Relaxed point defects in HfNi4Ag (F-43m)

Each is one defect in a periodic cell, named by the atoms that it adds and removes. Nearby atoms may have rearranged, and its site needn't be the most stable one. Unless it was free, the lattice is the bulk crystal's, which may come from another functional.

One interstitial C atom (Ag8CHf8Ni32), relaxed in r2SCAN with the lattice free:
49
Lattice="-6.8122 -0.0491 6.7154 0.0823 6.7484 6.7484 -6.8122 6.7154 -0.0492" pbc="T T T"
Ni -4.232 4.178 2.519
Ni -5.939 5.87 2.51
Ni -7.634 7.562 2.506
Ni -2.575 2.492 2.578
Hf -10.235 6.702 3.342
Hf -3.357 6.691 3.331
Ni -2.49 4.191 4.209
Ni -7.634 5.866 4.202
Ni -5.914 7.547 4.187
Ni -4.322 2.559 4.267
Ag -5.049 5.063 5.004
Ag -8.464 8.375 5.015
Ni -6.388 2.298 5.702
Ni -9.387 5.888 5.848
Ni -7.516 10.92 5.837
Ni -7.726 4.18 5.891
Ni -2.451 5.9 5.909
Ni -4.195 7.535 5.893
Ni -11.134 7.578 5.914
Ni -5.869 9.233 5.874
C -4.775 2.705 6.11
Hf -6.758 6.674 6.712
Hf -3.348 10.103 6.743
Hf -6.762 13.404 6.706
Hf -9.825 10.205 6.845
Ni -5.771 3.988 7.393
Ni -11.044 5.829 7.533
Ni -9.302 7.52 7.547
Ni -7.726 2.486 7.585
Ni -4.168 5.869 7.583
Ni -2.493 7.569 7.605
Ni -7.516 9.197 7.56
Ni -5.864 10.923 7.563
Ag -8.473 4.974 8.379
Ag -11.861 8.314 8.419
Ag -5.019 8.381 8.416
Ag -8.372 11.85 8.49
Ni -5.937 5.754 9.159
Ni -7.595 7.49 9.223
Ni -10.98 10.894 9.225
Ni -9.263 9.22 9.256
Hf -13.57 10.023 10.029
Hf -6.762 10.066 10.045
Ni -5.88 7.429 10.834
Ni -7.595 5.818 10.894
Ni -11.007 9.204 10.891
Ni -9.305 10.916 10.925
Ag -8.593 8.33 11.735
Ag -11.831 11.727 11.736
